Relaxed structures: amorphous Hf50Ti30Zr20 oxide

A learned potential made each cell by melting and quenching, and DFT then relaxed it at 0 K.

A cell of the glass, with its volume free (Hf17O68Ti10Zr7), relaxed in r2SCAN+rVV10:
102
Lattice="10.7474 0 0 0 10.7474 0 0 0 10.7474" pbc="T T T"
Hf 1.63 5.29 0.078
O 6.142 9.842 0.109
O 9.959 0.302 0.238
O 2.95 3.712 0.196
O 1.78 1.341 0.277
O 6.288 3.097 0.458
O 8.744 8.51 0.586
Ti 8.158 6.697 0.711
O 4.309 1.582 1.09
O 7.323 0.816 1.346
O 8.871 3.054 1.273
O 2.508 6.616 1.393
O 0.626 8.864 1.355
Zr 2.606 8.686 1.483
O 0.502 4.828 1.641
O 4.794 5.056 1.619
O 6.865 7.43 1.917
Hf 7.26 9.54 1.874
Hf 9.222 1.302 2
O 8.878 5.823 2.061
Zr 2.362 1.706 2.21
Zr 5.425 3.159 2.265
O 0.366 1.945 2.591
O 2.471 10.504 2.722
Zr 3.615 6.032 3.008
O 3.802 8.042 2.994
O 5.74 9.901 3.025
O 8.946 10.034 2.952
O 6.866 4.328 3.125
O 3.58 3.212 3.214
Ti 10.61 5.583 3.157
O 1.428 6.297 3.722
Hf 7.51 6.401 3.664
O 8.744 2.053 3.89
O 5.864 2.095 4.001
O 9.533 7.17 3.978
O 5.453 6.587 4.298
O 10.26 4.249 4.373
Ti 9.838 9.061 4.392
Ti 7.307 3.136 4.542
Hf 5.197 8.775 4.483
O 2.016 1.785 4.555
Hf 10.732 2.17 4.635
O 7.316 8.268 4.617
O 0.012 0.159 4.728
O 0.892 8.596 4.681
Hf 2.028 10.326 4.801
O 3.29 5.598 4.961
O 3.962 0.325 5.094
Hf 4.007 2.392 5.179
O 7.863 5.083 5.175
O 3.331 8.631 5.472
O 5.514 3.849 5.747
Hf 1.912 6.991 5.664
O 9.431 9.258 6.164
O 7.921 2.813 6.284
Hf 4.871 5.702 6.253
O 5.912 9.724 6.261
Hf 9.285 4.625 6.42
O 0.01 3.022 6.574
O 2.9 3.558 6.553
O 0.457 5.619 6.594
Zr 7.566 8.621 6.669
O 6.332 6.94 6.809
O 5.021 1.651 6.918
O 2.05 10.53 6.892
O 3.273 6.48 7.234
O 8.85 6.628 7.199
Zr 4.151 10.545 7.152
Ti 1.406 3.785 7.481
O 1.249 7.979 7.46
Hf 6.323 3.01 7.614
Ti 0.373 9.869 7.806
O 10.293 0.685 8.04
O 8.166 4.358 8.204
O 5.652 4.913 8.165
O 4.348 8.788 8.172
Hf 10.553 6.748 8.402
Hf 7.259 6.245 8.589
O 1.829 2.285 8.662
O 7.138 8.478 8.671
O 9.915 8.71 8.8
O 0.816 4.914 8.944
Hf 2.803 7.609 8.88
O 7.213 1.92 9.154
O 4.271 0.522 9.266
O 4.745 2.971 9.304
O 1.138 10.035 9.463
Ti 0.279 1.325 9.63
Ti 5.496 8.644 9.64
O 10.117 2.809 9.743
O 3.325 5.87 9.718
O 9.102 6.348 9.821
Ti 3.173 2.054 9.913
O 5.62 6.89 9.891
O 1.076 7.233 10.004
Zr 8.239 3.456 10.25
Hf 4.922 4.814 10.303
Hf 5.876 1.143 10.543
O 7.104 5.244 10.534
O 3.637 8.63 10.543
Ti 10.388 9.24 10.653

A cell of the glass, with its volume free (Hf17O68Ti10Zr7), relaxed in r2SCAN+rVV10:
102
Lattice="10.8358 0 0 0 10.8358 0 0 0 10.8358" pbc="T T T"
O 8.332 8.8 0.246
Ti 9.728 10.153 0.257
Hf 4.276 0.351 0.437
Hf 1.38 1.992 0.438
O 9.907 6.633 0.538
O 6.461 3.873 0.676
O 5.001 7.614 0.809
Zr 7.149 1.729 0.863
Hf 4.283 3.603 0.909
O 0.083 3.617 1.105
O 2.404 0.277 1.238
O 0.224 9.312 1.21
O 8.685 0.387 1.347
O 5.162 1.925 1.528
Hf 7.987 7.076 1.473
O 2.484 3.186 1.755
Hf 0.652 7.34 1.759
O 5.502 10.316 1.851
O 2.563 7.767 1.99
O 8.55 5.103 2.119
O 0.488 1.436 2.525
Hf 4.314 6.982 2.527
O 4.349 4.867 2.556
O 6.418 6.305 2.562
O 7.803 2.431 2.66
Ti 1.002 3.727 2.743
Hf 6.79 4.32 2.806
O 7.559 8.649 2.835
Zr 1.24 10.347 2.844
O 0.704 5.554 2.857
O 9.55 7.324 2.884
Ti 6.219 9.734 3.337
Hf 9.328 1.272 3.448
O 10.153 10.209 3.553
O 10.279 3.395 3.764
O 4.919 8.392 3.795
Hf 9.528 5.423 3.854
O 0.794 8.027 3.897
O 5.568 3.367 4.187
O 2.665 9.951 4.152
O 7.706 10.769 4.308
O 2.088 3.671 4.394
O 3.138 6.35 4.463
Hf 9.01 8.69 4.457
O 7.928 4.376 4.63
Hf 3.91 4.456 4.673
Ti 1.389 6.735 4.991
O 5.213 10.534 4.969
Ti 3.917 9.269 5.203
O 9.779 1.534 5.343
O 9.096 6.779 5.339
O 1.671 1.336 5.525
O 0.167 5.25 5.503
O 5.761 5.73 5.479
Zr 0.362 2.888 5.614
O 7.155 8.665 5.58
Hf 6.54 3.57 6.008
Ti 6.787 10.471 6.032
O 9.887 9.457 6.169
O 6.858 1.626 6.36
O 4.486 3.716 6.462
O 1.578 7.486 6.583
O 4.766 8.09 6.575
Ti 6.202 6.958 6.658
O 3.035 9.871 6.868
Ti 2.081 0.635 7.077
Zr 9.505 5.559 7.093
O 10.418 3.567 7.324
O 7.822 4.356 7.39
Ti 9.747 10.504 7.563
O 5.474 10.754 7.566
O 8.066 6.999 7.691
O 7.763 10.047 7.762
O 0.435 0.77 7.905
O 8.838 1.301 7.918
O 2.992 1.909 7.853
O 2.554 5.047 7.867
O 5.778 5.798 8.191
Ti 4.36 9.422 8.248
Zr 3.805 3.596 8.418
Hf 1.861 6.728 8.439
Hf 6.853 1.218 8.463
O 10.723 6.255 8.52
O 5.852 3.03 8.624
Hf 9.999 2.468 9.02
O 3.495 7.742 8.954
O 5.948 8.492 8.989
Zr 7.953 8.383 9.105
O 9.797 9.532 9.191
Hf 7.159 4.5 9.422
O 9.191 4.431 9.499
O 3.639 10.296 9.598
O 0.97 3.253 9.672
Hf 5.035 6.832 9.88
O 8.006 2.383 9.95
O 4.299 4.88 10.169
O 6.146 0.549 10.26
O 3.428 2.213 10.439
O 7.174 6.406 10.357
O 10.592 0.981 10.484
Zr 0.007 5.127 10.468
O 1.552 6.39 10.589

A cell of the glass, with its volume free (Hf17O66Ti10Zr6), relaxed in r2SCAN+rVV10:
99
Lattice="10.6223 0 0 0 10.6223 0 0 0 10.6223" pbc="T T T"
O 0.695 0.03 0.158
Ti 8.195 2.453 0.631
Hf 10.388 5.497 0.649
O 4.579 9.51 0.748
Ti 5.532 7.758 0.839
O 2.32 8.305 0.837
O 3.944 4.858 0.91
Ti 2.706 6.398 0.888
O 9.578 7.293 0.895
O 6.847 1.036 0.994
O 4.045 1.883 0.98
O 9.785 3.589 1.151
O 7.052 8.87 1.241
O 6.765 6.292 1.365
O 6.461 3.649 1.53
O 9.236 9.63 1.809
Hf 0.083 0.4 2.081
O 1.417 5.776 2.076
O 4.255 7.314 2.054
Zr 4.43 3.427 2.164
O 8.87 1.544 2.438
O 8.977 5.396 2.528
Hf 8.413 7.556 2.547
Hf 3.507 9.242 2.592
O 2.138 0.156 2.698
Hf 7.419 10.583 2.724
O 0.679 2.208 2.826
Ti 7.047 4.958 2.878
O 5.277 10.373 3.007
Zr 9.676 3.431 3.255
O 2.981 3.334 3.499
O 5.321 4.8 3.522
O 1.785 8.147 3.513
Ti 2.175 1.805 3.866
O 7.704 3.561 3.939
O 7.789 8.966 3.942
O 7.12 6.539 4.019
O 9.893 7.395 4.075
O 10.461 10.44 4.103
Hf 1.477 6.141 4.169
O 6.895 0.931 4.411
O 0.393 4.462 4.475
O 4.242 8.87 4.526
Ti 0.493 8.83 4.697
O 3.687 1.036 4.82
O 3.324 6.274 4.822
Ti 5.144 0.015 4.892
O 9.6 2.049 5.128
Hf 5.346 5.925 5.261
O 1.544 2.058 5.59
Hf 7.636 2.429 5.734
Hf 8.295 7.64 5.666
O 1.8 9.765 5.759
O 1.164 7.279 5.887
Ti 9.886 0.347 6.057
O 5.229 4.156 6.097
O 9.737 9.133 6.129
O 8.904 4.159 6.192
Zr 3.128 8.109 6.156
Hf 0.227 3.516 6.368
O 5.792 1.441 6.456
O 6.956 6.346 6.457
O 4.336 10.033 6.738
Hf 2.657 0.682 6.801
O 8.281 0.684 6.824
O 6.977 8.844 6.755
O 4.593 6.997 6.924
O 9.387 6.607 7.111
O 1.225 4.97 7.204
O 0.473 0.74 7.446
Ti 5.261 3.054 7.485
O 3.481 2.356 7.569
O 7.14 3.077 7.636
Hf 6.454 10.527 7.718
Zr 0.574 6.674 8.013
Hf 8.473 4.693 8.107
O 2.29 8.08 8.135
O 10.012 3.078 8.199
Hf 6.176 7.391 8.191
O 6.676 5.469 8.673
O 2.519 0.366 8.942
O 5.526 9.151 9.021
O 5.31 1.068 9.179
O 10.611 8.538 9.233
Hf 0.285 1.635 9.295
O 4.802 3.654 9.273
O 9.898 5.512 9.359
O 7.798 7.686 9.402
O 7.584 10.37 9.439
Hf 3.471 2.132 9.719
Hf 1.814 9.206 9.752
O 1.647 2.818 10.007
O 4.988 6.783 10.026
O 7.797 3.788 10.053
O 1.575 6.133 10.153
O 9.242 1.379 10.34
Zr 8.897 8.96 10.28
Zr 5.982 4.88 10.418
Ti 5.891 10.528 10.454

A cell of the glass, with its volume free (Hf16O66Ti10Zr7), relaxed in r2SCAN+rVV10:
99
Lattice="10.6907 0 0 0 10.6907 0 0 0 10.6907" pbc="T T T"
O 7.475 2.567 0.09
O 4.599 4.135 0.162
O 6.519 0.098 0.454
O 2.135 3.445 0.513
Hf 0.689 7.307 0.489
Ti 3.766 8.039 0.7
Zr 5.704 5.707 1.005
O 7.87 8.063 1.038
O 4.425 1.613 1.234
O 1.305 10.081 1.228
O 10.295 5.851 1.346
O 4.334 9.71 1.251
O 8.947 10.563 1.255
O 9.51 2.301 1.475
Hf 0.369 3.882 1.579
Ti 10.636 0.605 1.668
Hf 7.509 1.272 1.849
O 2.223 7.726 1.854
Hf 3.565 3.345 1.996
O 7.369 5.604 2.182
O 4.54 7.038 2.168
O 10.494 8.204 2.218
O 1.149 1.926 2.408
Hf 8.8 7.096 2.393
Ti 4.3 0.385 2.582
O 2.172 4.787 2.648
O 4.923 4.63 2.768
O 7.069 2.801 3.134
Ti 1.373 8.951 3.082
O 5.955 0.468 3.237
O 2.801 10.213 3.342
O 10.332 4.073 3.385
O 3.471 1.976 3.576
Zr 3.101 6.315 3.558
O 8.333 0.63 3.72
O 0.217 10.432 3.651
Hf 6.758 4.639 3.878
Ti 1.817 1.142 3.998
O 8.386 8.032 4.136
O 1.857 7.78 4.344
O 8.551 5.189 4.806
Zr 6.753 1.626 4.884
Zr 9.173 9.941 4.913
O 0.795 2.244 5.046
Ti 9.924 3.733 5.049
O 6.158 6.235 4.972
O 5.773 3.539 5.374
O 3.424 5.613 5.358
O 8.552 2.591 5.624
O 2.125 0.119 5.723
O 5.099 0.823 5.83
Hf 8.041 6.829 5.952
O 4.449 8.915 6.131
O 7.507 10.664 6.149
O 10.039 0.402 6.389
O 0.214 4.289 6.435
Hf 5.062 5.24 6.417
O 9.445 8.427 6.357
Hf 1.081 1.49 6.926
O 6.758 8.159 6.897
Ti 5.819 9.756 6.925
Hf 2.773 9.496 7.035
Ti 4.738 1.861 7.305
Hf 8.626 1.48 7.411
O 6.847 5.662 7.395
O 9.387 6.122 7.423
O 6.642 2.051 7.483
O 1.638 7.841 7.47
O 2.884 2.206 7.557
O 4.295 10.682 7.948
O 4.742 3.863 7.978
O 4.414 6.588 7.977
Zr 10.175 7.892 8.147
O 10.491 2.296 8.235
O 1.314 10.5 8.156
Hf 10.363 4.541 8.348
Hf 2.503 6.351 8.515
O 8.499 3.41 8.563
O 1.939 4.452 8.579
Hf 6.396 7.16 8.749
O 6.093 9.41 8.996
O 8.31 7.99 9.064
O 8.619 0.574 9.209
Zr 6.546 3.544 9.189
O 5.043 1.946 9.343
O 0.352 6.327 9.293
Hf 3.201 3.088 9.517
O 3.104 9.223 9.83
O 2.783 1.093 10.019
O 6.803 5.445 9.957
O 0.055 8.835 9.97
Ti 1.514 10.454 10.039
Hf 4.69 0.053 10.097
Ti 9.345 2.271 10.178
O 10.299 3.846 10.326
O 2.595 6.717 10.438
Zr 7.971 9.593 10.353
O 0.175 1.06 10.517
O 5.23 7.347 10.484

A cell of the glass, with its volume free (Hf17O68Ti10Zr7), relaxed in r2SCAN+rVV10:
102
Lattice="10.6572 0 0 0 10.6572 0 0 0 10.6572" pbc="T T T"
Zr 7.498 5.388 0.324
O 1.39 7.588 0.318
O 8.849 9.435 0.349
Zr 9.882 7.647 0.376
Hf 6.855 10.363 0.377
O 2.355 1.432 0.538
Hf 4.219 2.57 0.519
Hf 9.705 0.707 0.609
O 9.769 2.707 0.601
Ti 0.326 3.942 0.846
O 5.078 0.534 0.908
O 6.128 3.14 0.936
O 3.632 4.44 1.356
Ti 4.368 6.225 1.446
O 3.969 8.054 1.485
O 7.904 0.933 1.633
O 8.412 6.762 1.704
O 6.308 8.967 1.689
O 2.574 9.948 2.047
O 8.177 4.255 2.1
O 1.175 2.982 2.205
Ti 2.103 8.054 2.164
O 10.617 0.273 2.294
O 0.327 5.24 2.349
O 0.118 8.179 2.291
Hf 7.125 2.497 2.546
O 5.81 6.135 2.503
O 2.752 6.29 2.548
Zr 4.595 9.993 2.526
O 3.683 2.305 2.573
Zr 1.824 1.086 2.836
Ti 9.332 5.377 2.98
Hf 2.453 4.314 3.079
Hf 7.024 7.667 3.173
O 5.896 0.926 3.368
O 8.223 9.333 3.427
Hf 10.251 9.408 3.866
O 2.287 8.282 4.043
O 8.687 6.745 4.075
O 5.659 9.041 4.22
O 3.466 0.377 4.264
O 8.217 1.704 4.329
O 6.241 3.437 4.251
O 3.942 4.175 4.429
O 1.025 0.007 4.463
Hf 4.496 2.118 4.476
O 1.958 2.586 4.574
O 9.341 4.298 4.598
O 1.486 5.312 4.766
Hf 7.37 10.464 4.888
O 6.462 6.785 5.138
O 0.087 7.83 5.169
Ti 1.891 7.048 5.33
Hf 5.222 5.186 5.495
O 3.846 6.768 5.546
O 9.207 10.007 5.613
Ti 7.448 2.663 5.671
Hf 0.476 3.738 5.677
O 6.079 1.345 5.84
Hf 8.378 5.851 5.836
Hf 2.079 0.667 6.024
Hf 4.968 8.358 6.088
O 0.207 1.83 6.172
O 7.054 4.443 6.387
O 3.764 1.986 6.499
O 6.557 9.596 6.643
O 3.854 9.93 6.731
O 9.962 5.156 6.868
O 8.509 7.432 6.994
O 8.312 1.807 7.055
O 1.669 7.526 7.145
Hf 10.341 8.455 7.063
O 0.836 10.095 7.107
O 4.396 4.674 7.242
O 1.495 4.142 7.383
Zr 5.256 0.553 7.715
Hf 10.111 0.849 7.799
O 5.604 7.223 7.784
O 1.746 1.529 8.082
Hf 3.113 3.157 8.075
O 9.029 9.692 8.163
O 6.123 2.288 8.32
Zr 7.42 8.436 8.4
O 9.852 2.787 8.585
Ti 7.808 2.576 8.819
Zr 10.446 4.629 8.761
Ti 4.708 5.735 8.839
O 10.631 7.57 8.971
O 3.926 1.392 9.19
O 3.19 6.493 9.226
Ti 1.9 7.81 9.183
O 6.14 9.927 9.17
O 7.888 4.366 9.315
O 2.653 9.419 9.385
Ti 2.178 0.522 9.646
O 4.163 3.952 9.584
O 0.271 0.332 9.712
O 8.12 1.08 9.79
O 7.933 7.165 9.873
O 1.326 4.003 9.989
O 5.56 5.972 10.508
O 9.86 5.435 10.64

A cell of the glass, with its volume free (Hf17O66Ti10Zr6), relaxed in r2SCAN+rVV10:
99
Lattice="10.5821 0 0 0 10.5821 0 0 0 10.5821" pbc="T T T"
O 2.034 7.263 0.033
O 3.81 0.585 0.211
Ti 6.786 8.116 0.244
O 6.252 2.035 0.408
Hf 10.505 7.165 0.629
Zr 10.47 10.546 0.57
O 10.263 4.909 0.734
Ti 7.34 0.52 1.058
O 8.526 6.88 1.134
O 7.57 4.423 1.298
Zr 2.961 5.837 1.312
O 4.721 5.101 1.383
O 1.975 9.92 1.438
O 0.251 2.59 1.716
Hf 5.798 3.471 1.835
O 7.738 9.373 1.796
O 10.408 8.773 2.08
O 6.203 7.34 2.176
O 5.179 10.004 2.188
Hf 3.484 0.514 2.269
O 9.417 0.586 2.274
O 0.986 6.518 2.286
O 4.071 2.419 2.382
O 3.343 7.62 2.357
Hf 0.308 4.515 2.66
O 6.908 1.714 2.825
O 2.338 4.524 2.751
Zr 7.613 5.938 2.849
Ti 4.963 8.408 2.971
Hf 1.575 8.464 3.236
Ti 8.924 9.412 3.295
O 2.012 1.304 3.497
Ti 0.024 1.485 3.497
O 6.358 4.425 3.489
O 9.426 5.323 3.715
O 3.305 9.58 3.913
Hf 2.832 3.099 4.032
O 0.632 3.175 4.241
O 0.05 10.215 4.291
O 8.907 7.917 4.363
Ti 7.177 1.542 4.596
O 9.165 1.807 4.686
O 5.664 8.477 4.658
O 7.934 10.314 4.664
O 4.689 3.088 4.784
O 7.091 6.273 4.82
O 1.159 7.483 4.83
O 3.814 5.748 5.095
O 5.621 0.774 5.371
Zr 5.583 4.948 5.386
Zr 10.007 6.315 5.542
O 1.118 5.12 5.622
Hf 4.374 9.642 5.805
O 7.016 3.023 5.977
Hf 9.623 0.206 6.115
O 2.601 3.062 6.106
Hf 7.137 7.935 6.059
Ti 0.79 3.447 6.411
Hf 2.469 6.557 6.427
O 3.225 0.543 6.528
O 0.46 1.597 6.631
Zr 4.582 2.158 6.61
O 9.521 4.132 6.576
O 3.302 8.259 6.579
O 8.666 6.865 6.926
O 5.895 6.557 6.992
O 8.483 9.323 7.031
O 4.921 4.062 7.232
O 0.602 7.034 7.23
O 5.955 9.323 7.184
Ti 8.224 3.209 7.439
O 0.29 9.821 7.45
O 8.36 1.263 7.466
Hf 1.766 0.559 7.976
Hf 9.805 8.112 8.206
O 5.74 1.29 8.293
O 1.161 3.671 8.293
O 3.325 5.739 8.259
O 7.226 4.433 8.449
Hf 7.205 10.328 8.448
O 3.271 2.103 8.539
Hf 5.486 5.53 8.598
O 2.651 9.621 8.822
Ti 2.975 4.012 8.865
O 9.224 3.383 9.347
O 9.746 6.456 9.431
O 7.902 8.553 9.351
O 0.841 1.229 9.824
Ti 4.803 1.782 9.79
O 4.676 3.737 9.769
O 6.696 6.349 9.992
Hf 8.364 5.141 10.145
O 10.502 8.901 10.052
Hf 0.384 3.215 10.237
O 8.665 0.581 10.352
O 4.922 8.041 10.432
O 6.356 10.141 10.365
O 2.197 4.267 10.524
Hf 3.176 8.95 10.5
